Relaxed point defects in Co2TaSi (Fm-3m)

Each is one defect in a periodic cell, named by the atoms that it adds and removes. Nearby atoms may have rearranged, and its site needn't be the most stable one. Unless it was free, the lattice is the bulk crystal's, which may come from another functional.

Cu in place of one Co atom (Co31CuSi16Ta16, net moment 45.5 μB), relaxed in r2SCAN:
64
Lattice="-5.8499 5.8499 -5.8499 5.8499 5.8499 -5.8499 5.8499 -5.8499 -5.8499" pbc="T T T"
Si 5.843 5.843 -14.618
Co 4.386 4.386 -13.161
Co 7.31 4.385 -13.16
Co 4.385 7.31 -13.16
Si 8.776 0.001 -11.699
Ta 2.926 2.926 -11.701
Si 5.849 2.924 -11.699
Ta 8.772 2.926 -11.7
Si 2.924 5.849 -11.699
Ta 5.849 5.849 -11.697
Si 0.001 8.776 -11.699
Ta 2.926 8.772 -11.7
Cu 1.462 1.462 -10.237
Co 4.404 1.462 -10.237
Co 7.312 1.462 -10.237
Co 10.221 1.462 -10.237
Co 1.462 4.404 -10.237
Co 4.39 4.39 -10.235
Co 1.462 7.312 -10.237
Co 1.462 10.221 -10.237
Ta 2.926 -0.001 -8.774
Si 5.849 0.001 -8.776
Ta 8.772 -0.001 -8.774
Ta -0.001 2.926 -8.774
Si 2.932 2.932 -8.768
Ta 5.852 2.926 -8.774
Si 0.001 5.849 -8.776
Ta 2.926 5.852 -8.774
Ta -0.001 8.772 -8.774
Co 4.386 -1.461 -7.313
Co 7.31 -1.46 -7.315
Co 1.462 1.462 -7.296
Co 4.39 1.465 -7.31
Co 7.312 1.462 -7.312
Co -1.461 4.386 -7.313
Co 1.465 4.39 -7.31
Co 4.388 4.388 -7.311
Co -1.46 7.31 -7.315
Co 1.462 7.312 -7.312
Si 5.843 -2.918 -5.856
Si 2.924 0.001 -5.851
Ta 5.849 0.002 -5.85
Si 0.001 2.924 -5.851
Si -2.918 5.843 -5.856
Ta 0.002 5.849 -5.85
Ta 5.849 5.849 -5.851
Ta 2.926 2.926 -5.847
Co 1.462 -1.462 -4.387
Co 4.385 -1.46 -4.39
Co -1.462 1.462 -4.387
Co 1.462 1.462 -4.387
Co 4.387 1.462 -4.387
Co -1.46 4.385 -4.39
Co 1.462 4.387 -4.387
Co 4.385 4.385 -4.385
Si 2.926 -2.926 -2.926
Si 0.001 0.001 -2.924
Ta 2.926 -0.001 -2.927
Si -2.926 2.926 -2.926
Ta -0.001 2.926 -2.927
Si 2.924 2.924 -2.924
Co 1.465 -1.465 -1.465
Co -1.465 1.465 -1.465
Co 1.462 1.462 -1.479

Cu in place of one Ta atom (Co32CuSi16Ta15, net moment 43.8 μB), relaxed in r2SCAN:
64
Lattice="-5.8499 5.8499 -5.8499 5.8499 5.8499 -5.8499 5.8499 -5.8499 -5.8499" pbc="T T T"
Co 4.387 4.387 -13.16
Ta 2.912 2.912 -11.7
Si 5.85 2.925 -11.7
Si 2.925 5.85 -11.7
Co 1.467 1.467 -10.233
Co 4.39 1.462 -10.237
Co 7.31 1.462 -10.237
Co 1.462 4.39 -10.237
Co 4.387 4.387 -10.24
Co 1.462 7.31 -10.237
Si 0 0 -8.842
Ta 2.912 0 -8.787
Si 5.85 0 -8.775
Ta 8.787 0 -8.787
Ta 0 2.912 -8.787
Si 2.925 2.925 -8.775
Ta 5.85 2.938 -8.762
Si 0 5.85 -8.775
Ta 2.938 5.85 -8.762
Ta 0 8.787 -8.787
Co 1.462 -1.462 -7.31
Co 4.387 -1.46 -7.312
Co 7.312 -1.46 -7.312
Co -1.462 1.462 -7.31
Co 1.462 1.462 -7.31
Co 4.387 1.46 -7.312
Co 7.312 1.46 -7.312
Co -1.46 4.387 -7.312
Co 1.46 4.387 -7.312
Co 4.383 4.383 -7.316
Co -1.46 7.312 -7.312
Co 1.46 7.312 -7.312
Si 5.85 -2.992 -5.85
Ta 2.938 -2.938 -5.85
Ta 0 0 -5.85
Si 2.925 0 -5.85
Ta 5.85 0 -5.85
Ta -2.938 2.938 -5.85
Si 0 2.925 -5.85
Ta 2.938 2.938 -5.85
Si 5.85 2.992 -5.85
Si -2.992 5.85 -5.85
Ta 0 5.85 -5.85
Si 2.992 5.85 -5.85
Co 4.383 -4.383 -4.383
Co 1.462 -1.462 -4.39
Co 4.387 -1.46 -4.387
Co -1.462 1.462 -4.39
Co 1.462 1.462 -4.39
Co 4.387 1.46 -4.387
Co -4.383 4.383 -4.383
Co -1.46 4.387 -4.387
Co 1.46 4.387 -4.387
Co 4.383 4.383 -4.383
Si 2.925 -2.925 -2.925
Si 0 0 -2.858
Ta 2.912 0 -2.912
Si -2.925 2.925 -2.925
Ta 0 2.912 -2.912
Si 2.925 2.925 -2.925
Co 1.467 -1.467 -1.467
Co -1.467 1.467 -1.467
Co 1.467 1.467 -1.467
Cu 0 0 0

Cu in place of one Si atom (Co32CuSi15Ta16, net moment 44.8 μB), relaxed in r2SCAN:
64
Lattice="-5.8499 5.8499 -5.8499 5.8499 5.8499 -5.8499 5.8499 -5.8499 -5.8499" pbc="T T T"
Si 2.929 2.927 -14.623
Ta 5.854 2.927 -14.623
Ta 2.929 5.852 -14.623
Co 1.473 1.471 -13.16
Co 4.385 1.471 -13.16
Co 1.473 4.383 -13.16
Co 4.385 4.383 -13.16
Ta 0.004 0.002 -11.698
Si 2.929 0.004 -11.696
Ta 5.854 0.002 -11.698
Si 0.006 2.927 -11.696
Si 5.852 2.927 -11.696
Si 2.929 5.85 -11.696
Ta 0.004 5.852 -11.698
Ta 2.929 2.927 -11.646
Co 1.428 1.426 -10.274
Co 4.43 1.426 -10.275
Co 1.428 4.428 -10.274
Co 4.43 4.428 -10.275
Co 1.473 -1.459 -10.229
Co 4.385 -1.459 -10.229
Co -1.458 1.471 -10.23
Co 7.315 1.471 -10.229
Co -1.458 4.383 -10.229
Co 7.315 4.383 -10.229
Co 1.473 7.313 -10.229
Co 4.385 7.313 -10.229
Si 2.929 -2.923 -8.773
Ta 5.854 -2.923 -8.773
Si 0.006 0.004 -8.773
Si 5.852 0.004 -8.773
Ta 2.929 0.054 -8.773
Si -2.921 2.927 -8.773
Ta 0.056 2.927 -8.773
Cu 2.929 2.927 -8.773
Ta 5.801 2.927 -8.773
Si 0.006 5.85 -8.773
Ta 2.929 5.8 -8.773
Ta -2.921 5.852 -8.773
Co 1.473 -1.459 -7.317
Co 4.385 -1.459 -7.317
Co 1.428 1.426 -7.273
Co 4.43 1.426 -7.272
Co -1.458 1.471 -7.317
Co 7.315 1.471 -7.317
Co -1.458 4.383 -7.317
Co 1.427 4.428 -7.272
Co 4.43 4.428 -7.272
Co 7.315 4.383 -7.317
Co 1.473 7.313 -7.317
Co 4.385 7.313 -7.317
Si 2.929 0.004 -5.851
Si 0.006 2.927 -5.851
Ta 2.929 2.927 -5.901
Si 5.852 2.927 -5.851
Si 2.929 5.85 -5.851
Ta 2.929 -2.923 -5.848
Ta 0.004 0.002 -5.848
Ta -2.921 2.927 -5.848
Co 1.473 1.471 -4.387
Co 4.385 1.471 -4.387
Co 1.473 4.383 -4.387
Co 4.385 4.383 -4.387
Si 0.002 0 -2.923
